Relaxed structures from a DFT study of acetylacetone (enol) adsorbed on θ-TaN(0001), with a full layer of NH in the places of the next N

They can include metastable forms and reference structures, such as a clean host or a free molecule. Learned potentials proposed many of the starting structures, and made any amorphous part.

A slab (C5H20N48O2Ta48), relaxed in r2SCAN+rVV10 with the first 36 atoms held:
123
Lattice="10.1499 0 0 -5.0749 8.79 0 0 0 32" pbc="T T F"
Ta 0 0 5
Ta 5.075 0 5
Ta 2.537 1.465 5
Ta 7.612 1.465 5
Ta 0 2.93 5
Ta 5.075 2.93 5
Ta -2.537 4.395 5
Ta 2.537 4.395 5
Ta 0 5.86 5
Ta 5.075 5.86 5
Ta -2.537 7.325 5
Ta 2.537 7.325 5
N 3.383 0 6.44
N 8.458 0 6.44
N 0.846 1.465 6.44
N 5.921 1.465 6.44
N -1.692 2.93 6.44
N 3.383 2.93 6.44
N 0.846 4.395 6.44
N 5.921 4.395 6.44
N -1.692 5.86 6.44
N 3.383 5.86 6.44
N -4.229 7.325 6.44
N 0.846 7.325 6.44
Ta 0 0 7.88
Ta 5.075 0 7.88
Ta 2.537 1.465 7.88
Ta 7.612 1.465 7.88
Ta 0 2.93 7.88
Ta 5.075 2.93 7.88
Ta -2.537 4.395 7.88
Ta 2.537 4.395 7.88
Ta 0 5.86 7.88
Ta 5.075 5.86 7.88
Ta -2.537 7.325 7.88
Ta 2.537 7.325 7.88
N 8.457 0 9.313
N 0.846 1.464 9.312
N 5.921 1.464 9.313
N 3.383 2.93 9.312
N 8.457 2.929 9.313
N 0.846 4.395 9.312
N 5.92 4.395 9.313
N -1.692 5.86 9.313
N 3.383 5.86 9.313
N -4.229 7.324 9.313
N 0.846 7.324 9.313
N -1.692 8.789 9.313
Ta 2.537 1.463 10.768
Ta 7.611 1.464 10.773
Ta -0.002 2.929 10.767
Ta 5.074 2.928 10.77
Ta 2.537 4.394 10.77
Ta 7.61 4.394 10.77
Ta -0.001 5.859 10.77
Ta 5.074 5.859 10.77
Ta -2.538 7.323 10.773
Ta 2.537 7.324 10.77
Ta 0 8.788 10.771
Ta 5.074 8.789 10.768
N 8.458 0.001 12.177
N 0.846 1.466 12.169
N 5.921 1.464 12.178
N 3.382 2.929 12.174
N 8.456 2.929 12.175
N 0.846 4.394 12.173
N 5.918 4.394 12.175
N -1.693 5.859 12.178
N 3.383 5.859 12.175
N -4.228 7.325 12.177
N 0.846 7.323 12.175
N -1.692 8.788 12.176
Ta 0.001 0.002 13.631
Ta 2.537 1.461 13.63
Ta -0.004 2.929 13.625
Ta 5.072 2.928 13.638
Ta 2.536 4.394 13.639
Ta 7.605 4.393 13.636
Ta 0 5.858 13.639
Ta 5.074 5.86 13.637
Ta 2.538 7.324 13.637
Ta 0.002 8.784 13.637
Ta 7.61 1.465 13.653
Ta -2.537 7.322 13.652
N 3.388 0.011 14.874
N 0.848 1.472 14.853
N 5.911 1.466 14.879
N -1.683 2.941 14.872
N 3.38 2.928 14.87
N 0.844 4.391 14.869
N 5.917 4.396 14.871
N -1.687 5.851 14.878
N 3.384 5.862 14.873
N 0.849 7.323 14.872
N 5.913 7.328 14.871
N 3.39 8.785 14.873
H 3.402 0.117 15.88
H 0.846 1.526 15.862
H 5.85 1.471 15.889
H 3.369 2.913 15.883
H -1.59 3.013 15.877
H 0.829 4.358 15.881
H 5.921 4.394 15.883
H -1.65 5.797 15.887
H 3.376 5.851 15.885
H 0.849 7.323 15.884
H 5.847 7.354 15.88
H 3.438 8.731 15.881
H 7.658 1.521 17.085
H -2.432 7.367 17.166
O 2.105 1.062 18.037
H 1.413 1.828 18.019
O 0.009 2.373 18.009
C -0.65 1.305 18.107
C 8.002 1.379 18.117
C -2.924 7.493 18.137
C -3.699 8.759 18.122
C 0.002 0.038 18.172
H -3.566 6.633 18.318
H 4.499 7.918 18.252
H 7.544 0.47 18.508
H 7.681 2.245 18.695
H -2.143 7.541 18.898

A slab (C5H20N48O2Ta48), relaxed in r2SCAN+rVV10 with the first 36 atoms held:
123
Lattice="10.1499 0 0 -5.0749 8.79 0 0 0 32" pbc="T T F"
Ta 0 0 5
Ta 5.075 0 5
Ta 2.537 1.465 5
Ta 7.612 1.465 5
Ta 0 2.93 5
Ta 5.075 2.93 5
Ta -2.537 4.395 5
Ta 2.537 4.395 5
Ta 0 5.86 5
Ta 5.075 5.86 5
Ta -2.537 7.325 5
Ta 2.537 7.325 5
N 3.383 0 6.44
N 8.458 0 6.44
N 0.846 1.465 6.44
N 5.921 1.465 6.44
N -1.692 2.93 6.44
N 3.383 2.93 6.44
N 0.846 4.395 6.44
N 5.921 4.395 6.44
N -1.692 5.86 6.44
N 3.383 5.86 6.44
N -4.229 7.325 6.44
N 0.846 7.325 6.44
Ta 0 0 7.88
Ta 5.075 0 7.88
Ta 2.537 1.465 7.88
Ta 7.612 1.465 7.88
Ta 0 2.93 7.88
Ta 5.075 2.93 7.88
Ta -2.537 4.395 7.88
Ta 2.537 4.395 7.88
Ta 0 5.86 7.88
Ta 5.075 5.86 7.88
Ta -2.537 7.325 7.88
Ta 2.537 7.325 7.88
N 3.383 0 9.313
N 8.458 -0.001 9.313
N 0.846 1.464 9.313
N 5.92 1.465 9.313
N -1.692 2.929 9.313
N 3.382 2.929 9.314
N 0.846 4.394 9.313
N 5.92 4.394 9.313
N -1.691 5.86 9.312
N 3.382 5.859 9.313
N 0.846 7.325 9.312
N 5.92 7.324 9.312
Ta 5.074 0 10.769
Ta 2.536 1.463 10.772
Ta 7.612 1.464 10.77
Ta 0 2.928 10.77
Ta 5.073 2.929 10.771
Ta 2.537 4.392 10.772
Ta 7.612 4.394 10.769
Ta 0 5.859 10.769
Ta 5.073 5.857 10.771
Ta -2.539 7.324 10.768
Ta 2.537 7.323 10.77
Ta 5.074 8.788 10.77
N 8.457 0 12.174
N 0.845 1.463 12.176
N 5.921 1.466 12.175
N -1.691 2.93 12.174
N 3.381 2.925 12.18
N 0.846 4.395 12.176
N 5.922 4.393 12.176
N -1.691 5.86 12.172
N 3.381 5.859 12.177
N 0.845 7.325 12.173
N 5.917 7.321 12.174
N -1.692 8.787 12.175
Ta 5.075 0.003 13.633
Ta 2.535 1.457 13.648
Ta 7.613 1.467 13.639
Ta 0.002 2.929 13.636
Ta 5.072 2.929 13.642
Ta -2.535 4.396 13.633
Ta 2.537 4.389 13.644
Ta 0.002 5.859 13.635
Ta 5.07 5.851 13.641
Ta -2.544 7.322 13.632
Ta 2.534 7.325 13.636
Ta 5.072 8.785 13.635
N 8.457 0.001 14.872
N 0.838 1.464 14.873
N 5.925 1.466 14.873
N -1.69 2.933 14.87
N 3.382 2.925 14.881
N 0.844 4.398 14.873
N 5.928 4.393 14.869
N -1.687 5.865 14.864
N 3.378 5.867 14.873
N 0.843 7.328 14.87
N 5.919 7.324 14.863
N -1.685 8.779 14.871
H 8.455 0.011 15.884
H 0.783 1.487 15.882
H 5.931 1.461 15.884
H 3.377 2.897 15.892
H -1.704 2.958 15.883
H 0.825 4.415 15.885
H 6.033 4.381 15.875
H -1.675 5.919 15.875
H 3.359 5.92 15.882
H 0.821 7.334 15.882
H 5.901 7.324 15.874
H -1.618 8.683 15.876
H 2.271 0.892 17.286
H 4.226 4.449 17.274
O 6.706 5.051 18.009
H -2.688 5.756 17.97
O -2.155 7.154 17.995
C 1.926 0.504 18.25
C 4.359 4.965 18.231
C 5.612 5.76 18.177
C -3.221 7.798 18.168
C 5.67 7.133 18.272
H 3.492 5.593 18.423
H 4.76 7.7 18.408
H 0.966 0.957 18.494
H 2.671 0.786 18.997
H 4.44 4.199 19.005

A slab (C5H20N48O2Ta48), relaxed in r2SCAN+rVV10 with the first 36 atoms held:
123
Lattice="10.1499 0 0 -5.0749 8.79 0 0 0 32" pbc="T T F"
Ta 0 0 5
Ta 5.075 0 5
Ta 2.537 1.465 5
Ta 7.612 1.465 5
Ta 0 2.93 5
Ta 5.075 2.93 5
Ta -2.537 4.395 5
Ta 2.537 4.395 5
Ta 0 5.86 5
Ta 5.075 5.86 5
Ta -2.537 7.325 5
Ta 2.537 7.325 5
N 3.383 0 6.44
N 8.458 0 6.44
N 0.846 1.465 6.44
N 5.921 1.465 6.44
N -1.692 2.93 6.44
N 3.383 2.93 6.44
N 0.846 4.395 6.44
N 5.921 4.395 6.44
N -1.692 5.86 6.44
N 3.383 5.86 6.44
N -4.229 7.325 6.44
N 0.846 7.325 6.44
Ta 0 0 7.88
Ta 5.075 0 7.88
Ta 2.537 1.465 7.88
Ta 7.612 1.465 7.88
Ta 0 2.93 7.88
Ta 5.075 2.93 7.88
Ta -2.537 4.395 7.88
Ta 2.537 4.395 7.88
Ta 0 5.86 7.88
Ta 5.075 5.86 7.88
Ta -2.537 7.325 7.88
Ta 2.537 7.325 7.88
N 3.384 0 9.313
N 0.845 1.465 9.313
N 5.92 1.464 9.313
N -1.691 2.928 9.313
N 3.383 2.93 9.313
N 0.845 4.394 9.313
N 5.92 4.394 9.312
N -1.692 5.86 9.312
N 3.382 5.859 9.313
N -4.23 7.325 9.312
N 0.845 7.325 9.313
N 3.383 8.789 9.313
Ta 2.537 1.464 10.771
Ta 7.612 1.462 10.77
Ta 0 2.928 10.773
Ta 5.074 2.928 10.77
Ta 2.536 4.393 10.77
Ta 7.612 4.392 10.767
Ta -0.001 5.859 10.768
Ta 5.074 5.859 10.769
Ta -2.538 7.325 10.768
Ta 2.536 7.323 10.77
Ta -0.001 8.789 10.773
Ta 5.074 8.789 10.77
N 3.384 0 12.176
N 0.845 1.465 12.179
N 5.92 1.464 12.178
N -1.691 2.927 12.175
N 3.384 2.93 12.175
N 0.844 4.393 12.177
N 5.92 4.394 12.172
N -1.694 5.859 12.169
N 3.383 5.859 12.175
N 0.844 7.325 12.177
N 5.92 7.323 12.174
N 3.384 8.787 12.175
Ta 2.539 1.468 13.638
Ta 7.614 1.458 13.636
Ta 5.074 2.929 13.638
Ta 2.534 4.393 13.637
Ta 7.612 4.39 13.626
Ta -0.005 5.858 13.63
Ta 5.073 5.857 13.639
Ta -2.537 7.325 13.63
Ta 2.535 7.322 13.637
Ta 5.075 8.787 13.638
Ta 5.074 0 13.652
Ta -0.002 2.926 13.654
N 0.852 1.457 14.879
N 5.927 1.474 14.878
N 3.385 2.934 14.871
N 8.446 2.932 14.872
N 0.849 4.404 14.873
N 5.927 4.396 14.869
N -1.697 5.859 14.853
N 3.382 5.861 14.873
N -4.224 7.324 14.87
N 0.848 7.317 14.871
N -1.701 8.789 14.874
N 3.385 8.787 14.871
H 8.47 0.007 15.883
H 0.886 1.404 15.889
H 5.965 1.539 15.887
H 3.396 2.941 15.883
H 8.346 2.98 15.878
H 5.975 4.405 15.881
H 0.883 4.484 15.88
H -1.733 5.838 15.862
H 3.406 5.865 15.884
H -4.196 7.327 15.882
H 0.87 7.256 15.88
H -1.79 8.753 15.882
H -0.047 2.958 17.075
H 5.002 0.061 17.183
O -2.09 4.683 17.993
H -2.304 6.179 18.004
O -1.974 7.155 18.028
C -0.167 3.291 18.113
C -0.838 4.631 18.1
C -0.664 7.053 18.122
C 0.06 8.348 18.148
C -0.053 5.821 18.174
H 1.023 5.761 18.261
H 1.125 8.208 18.327
H -0.801 2.565 18.623
H 0.819 3.326 18.575
H 4.712 0.206 18.918

A slab (C5H20N48O2Ta48), relaxed in r2SCAN+rVV10 with the first 36 atoms held:
123
Lattice="10.1499 0 0 -5.0749 8.79 0 0 0 32" pbc="T T F"
Ta 0 0 5
Ta 5.075 0 5
Ta 2.537 1.465 5
Ta 7.612 1.465 5
Ta 0 2.93 5
Ta 5.075 2.93 5
Ta -2.537 4.395 5
Ta 2.537 4.395 5
Ta 0 5.86 5
Ta 5.075 5.86 5
Ta -2.537 7.325 5
Ta 2.537 7.325 5
N 3.383 0 6.44
N 8.458 0 6.44
N 0.846 1.465 6.44
N 5.921 1.465 6.44
N -1.692 2.93 6.44
N 3.383 2.93 6.44
N 0.846 4.395 6.44
N 5.921 4.395 6.44
N -1.692 5.86 6.44
N 3.383 5.86 6.44
N -4.229 7.325 6.44
N 0.846 7.325 6.44
Ta 0 0 7.88
Ta 5.075 0 7.88
Ta 2.537 1.465 7.88
Ta 7.612 1.465 7.88
Ta 0 2.93 7.88
Ta 5.075 2.93 7.88
Ta -2.537 4.395 7.88
Ta 2.537 4.395 7.88
Ta 0 5.86 7.88
Ta 5.075 5.86 7.88
Ta -2.537 7.325 7.88
Ta 2.537 7.325 7.88
N 8.457 -0.001 9.313
N 0.846 1.464 9.312
N 5.92 1.464 9.313
N 3.382 2.929 9.313
N 8.457 2.929 9.312
N 0.846 4.395 9.312
N 5.92 4.395 9.313
N -1.692 5.86 9.313
N 3.383 5.86 9.313
N -4.229 7.324 9.313
N 0.846 7.325 9.313
N -1.692 8.789 9.314
Ta 2.537 1.463 10.77
Ta 7.61 1.463 10.77
Ta -0.001 2.929 10.768
Ta 5.073 2.929 10.768
Ta 2.537 4.395 10.77
Ta 7.611 4.394 10.77
Ta -0.001 5.859 10.769
Ta 5.074 5.859 10.771
Ta -2.538 7.323 10.772
Ta 2.537 7.324 10.772
Ta -0.001 8.788 10.772
Ta 5.075 8.788 10.768
N 8.458 0.001 12.175
N 0.846 1.465 12.172
N 5.918 1.464 12.174
N 3.379 2.929 12.174
N 8.456 2.928 12.175
N 0.846 4.393 12.172
N 5.919 4.394 12.175
N -1.692 5.857 12.176
N 3.383 5.862 12.178
N -4.228 7.324 12.176
N 0.847 7.324 12.176
N -1.692 8.787 12.179
Ta 2.536 1.46 13.641
Ta 7.607 1.462 13.638
Ta -0.001 2.929 13.632
Ta 5.067 2.928 13.627
Ta 2.537 4.396 13.64
Ta 7.608 4.393 13.64
Ta 0.002 5.857 13.628
Ta 5.075 5.86 13.643
Ta -2.536 7.318 13.647
Ta 2.539 7.328 13.647
Ta -5.073 8.789 13.627
Ta -0.001 8.786 13.644
N 3.383 0.001 14.88
N 8.471 0.008 14.871
N 0.841 1.466 14.868
N 5.915 1.475 14.867
N -1.688 2.929 14.863
N 3.382 2.931 14.871
N 0.843 4.396 14.868
N 5.916 4.387 14.867
N -1.681 5.855 14.873
N 3.384 5.861 14.879
N -4.231 7.333 14.874
N 0.845 7.319 14.875
H 3.379 0.013 15.892
H 8.569 0.057 15.878
H 0.805 1.474 15.88
H 5.891 1.55 15.875
H -1.642 2.906 15.871
H 3.377 2.936 15.883
H 5.898 4.329 15.875
H 0.823 4.396 15.88
H -1.589 5.82 15.88
H 3.38 5.864 15.891
H 0.812 7.262 15.884
H -4.269 7.404 15.882
H 6.803 0.008 17.089
H -3.313 5.937 17.174
O 8.784 1.745 18.002
H -1.129 3.235 18.013
O -1.444 4.217 18.034
C 6.844 0.381 18.119
C 7.532 1.712 18.106
C 7.395 4.136 18.124
C 6.691 5.443 18.141
C 6.764 2.914 18.176
H 5.687 2.871 18.258
H 5.624 5.321 18.315
H 5.825 0.441 18.502
H 2.353 8.461 18.704
H -3.029 6.089 18.909

A slab (C5H20N48O2Ta48), relaxed in rev-vdW-DF2 with the first 36 atoms held:
123
Lattice="10.1844 0 0 -5.0922 8.8199 0 0 0 32.1088" pbc="T T F"
Ta 0 0 5.017
Ta 5.092 0 5.017
Ta 2.546 1.47 5.017
Ta 7.638 1.47 5.017
Ta 0 2.94 5.017
Ta 5.092 2.94 5.017
Ta -2.546 4.41 5.017
Ta 2.546 4.41 5.017
Ta 0 5.88 5.017
Ta 5.092 5.88 5.017
Ta -2.546 7.35 5.017
Ta 2.546 7.35 5.017
N 3.394 0 6.462
N 8.487 0 6.462
N 0.849 1.47 6.462
N 5.941 1.47 6.462
N -1.698 2.94 6.462
N 3.395 2.94 6.462
N 0.849 4.41 6.462
N 5.941 4.41 6.462
N -1.698 5.88 6.462
N 3.394 5.88 6.462
N -4.243 7.35 6.462
N 0.849 7.35 6.462
Ta 0 0 7.907
Ta 5.092 0 7.907
Ta 2.546 1.47 7.907
Ta 7.638 1.47 7.907
Ta 0 2.94 7.907
Ta 5.092 2.94 7.907
Ta -2.546 4.41 7.907
Ta 2.546 4.41 7.907
Ta 0 5.88 7.907
Ta 5.092 5.88 7.907
Ta -2.546 7.35 7.907
Ta 2.546 7.35 7.907
N 8.486 0 9.345
N 0.849 1.47 9.344
N 5.941 1.47 9.345
N 3.395 2.94 9.344
N 8.486 2.94 9.345
N 0.849 4.41 9.344
N 5.941 4.41 9.345
N -1.698 5.88 9.345
N 3.395 5.88 9.345
N -4.243 7.349 9.345
N 0.849 7.35 9.345
N -1.697 8.819 9.345
Ta 2.546 1.468 10.805
Ta 7.637 1.469 10.809
Ta -0.001 2.939 10.804
Ta 5.092 2.939 10.807
Ta 2.546 4.409 10.806
Ta 7.637 4.409 10.807
Ta -0.001 5.88 10.806
Ta 5.092 5.879 10.807
Ta -2.546 7.349 10.809
Ta 2.546 7.349 10.806
Ta -5.093 8.819 10.805
Ta 0 8.819 10.807
N 8.487 0.002 12.217
N 0.849 1.471 12.211
N 5.942 1.47 12.219
N 3.394 2.94 12.214
N 8.485 2.94 12.216
N 0.849 4.41 12.213
N 5.939 4.41 12.216
N -1.698 5.88 12.218
N 3.395 5.879 12.215
N 0.849 7.349 12.216
N -4.242 7.35 12.217
N -1.697 8.819 12.217
Ta 0.001 0.002 13.675
Ta 2.546 1.468 13.676
Ta 7.637 1.47 13.695
Ta -0.002 2.94 13.671
Ta 5.09 2.938 13.683
Ta 2.545 4.409 13.684
Ta 7.634 4.409 13.681
Ta 0.001 5.878 13.682
Ta 5.091 5.88 13.682
Ta -2.545 7.348 13.694
Ta 2.547 7.349 13.681
Ta 0.001 8.816 13.682
N 3.398 0.009 14.925
N 0.85 1.476 14.907
N 5.934 1.471 14.929
N -1.69 2.949 14.923
N 3.393 2.939 14.922
N 0.848 4.407 14.92
N 5.939 4.411 14.923
N -1.693 5.873 14.927
N 3.396 5.882 14.924
N 0.851 7.349 14.923
N 5.935 7.353 14.922
N 3.4 8.815 14.922
H 3.407 0.096 15.942
H 0.848 1.526 15.925
H 5.885 1.476 15.949
H 3.386 2.926 15.944
H -1.616 3.009 15.939
H 0.834 4.378 15.942
H 5.942 4.409 15.944
H -1.661 5.825 15.946
H 3.389 5.873 15.946
H 0.852 7.348 15.944
H 5.884 7.378 15.94
H 3.441 8.768 15.941
H 7.704 1.511 17.255
H -2.381 7.306 17.35
O 2.151 0.978 18.18
H 1.457 1.763 18.158
O 0.063 2.32 18.151
C -0.615 1.254 18.257
C 8.068 1.352 18.286
C -2.925 7.428 18.302
C -3.687 8.708 18.271
C -5.067 8.796 18.319
H -3.589 6.567 18.445
H 4.524 7.888 18.405
H 7.597 0.442 18.68
H 7.765 2.223 18.882
H -2.176 7.455 19.107

A slab (C5H20N48O2Ta48), relaxed in vdW-DF2 with the first 36 atoms held:
123
Lattice="10.427 0 0 -5.2135 9.03 0 0 0 32.8736" pbc="T T F"
Ta 0 0 5.137
Ta 5.214 0 5.137
Ta 2.606 1.505 5.137
Ta 7.82 1.505 5.137
Ta 0 3.01 5.137
Ta 5.214 3.01 5.137
Ta -2.606 4.515 5.137
Ta 2.606 4.515 5.137
Ta 0 6.02 5.137
Ta 5.213 6.02 5.137
Ta -2.606 7.525 5.137
Ta 2.606 7.525 5.137
N 3.475 0 6.616
N 8.689 0 6.616
N 0.869 1.505 6.616
N 6.083 1.505 6.616
N -1.738 3.01 6.616
N 3.475 3.01 6.616
N 0.869 4.515 6.616
N 6.083 4.515 6.616
N -1.738 6.02 6.616
N 3.475 6.02 6.616
N -4.345 7.525 6.616
N 0.869 7.525 6.616
Ta 0 0 8.095
Ta 5.214 0 8.095
Ta 2.606 1.505 8.095
Ta 7.82 1.505 8.095
Ta 0 3.01 8.095
Ta 5.214 3.01 8.095
Ta -2.606 4.515 8.095
Ta 2.606 4.515 8.095
Ta 0 6.02 8.095
Ta 5.213 6.02 8.095
Ta -2.606 7.525 8.095
Ta 2.606 7.525 8.095
N 8.688 0 9.566
N 0.869 1.504 9.565
N 6.082 1.504 9.566
N 3.475 3.01 9.566
N 8.688 3.01 9.566
N 0.869 4.515 9.566
N 6.082 4.514 9.566
N -1.738 6.02 9.566
N 3.475 6.02 9.566
N -4.345 7.524 9.566
N 0.869 7.525 9.566
N -1.738 9.029 9.566
Ta 2.606 1.503 11.064
Ta 7.819 1.504 11.066
Ta -0.001 3.009 11.062
Ta 5.213 3.009 11.066
Ta 2.606 4.514 11.065
Ta 7.818 4.514 11.065
Ta -0.001 6.02 11.065
Ta 5.213 6.019 11.065
Ta -2.607 7.524 11.067
Ta 2.606 7.524 11.065
Ta -0.001 9.029 11.066
Ta 5.213 9.029 11.064
N 8.689 0.001 12.507
N 0.868 1.505 12.502
N 6.082 1.504 12.509
N 3.474 3.009 12.506
N 8.687 3.01 12.506
N 0.869 4.515 12.504
N 6.081 4.514 12.507
N -1.738 6.019 12.508
N 3.475 6.019 12.507
N -4.345 7.525 12.508
N 0.869 7.524 12.507
N -1.738 9.029 12.508
Ta 0.001 0.001 14.005
Ta 2.606 1.501 14.006
Ta 7.818 1.506 14.017
Ta -0.003 3.01 13.999
Ta 5.211 3.008 14.012
Ta 2.605 4.514 14.012
Ta 7.815 4.514 14.011
Ta 0 6.019 14.011
Ta 5.213 6.019 14.011
Ta -2.607 7.523 14.019
Ta 2.607 7.524 14.009
Ta 0 9.026 14.012
N 0.868 1.512 15.246
N 3.477 0.006 15.263
N 6.078 1.505 15.265
N -1.732 3.015 15.259
N 3.473 3.009 15.261
N 0.867 4.512 15.258
N 6.08 4.515 15.262
N -1.734 6.014 15.264
N 3.476 6.022 15.262
N 0.871 7.525 15.262
N 6.076 7.527 15.259
N 3.477 9.028 15.258
H 3.478 0.066 16.279
H 6.057 1.507 16.282
H 0.853 1.567 16.259
H -1.671 3.044 16.274
H 3.469 3 16.278
H 0.853 4.487 16.275
H 6.082 4.512 16.28
H -1.712 5.98 16.28
H 3.47 6.015 16.28
H 0.87 7.523 16.279
H 6.036 7.545 16.273
H 3.488 9.004 16.273
H 7.856 1.712 17.938
H -2.395 7.358 17.887
O -0.031 2.148 18.515
O 2.194 0.806 18.601
H 1.567 1.593 18.551
H 7.814 0.085 18.665
C 8.255 1.081 18.735
C 9.775 1.056 18.651
C -3.795 8.741 18.71
C 5.257 8.822 18.743
C -3.015 7.462 18.783
H 4.686 7.908 18.836
H -3.674 6.598 18.862
H -2.342 7.483 19.644
H 7.961 1.528 19.69
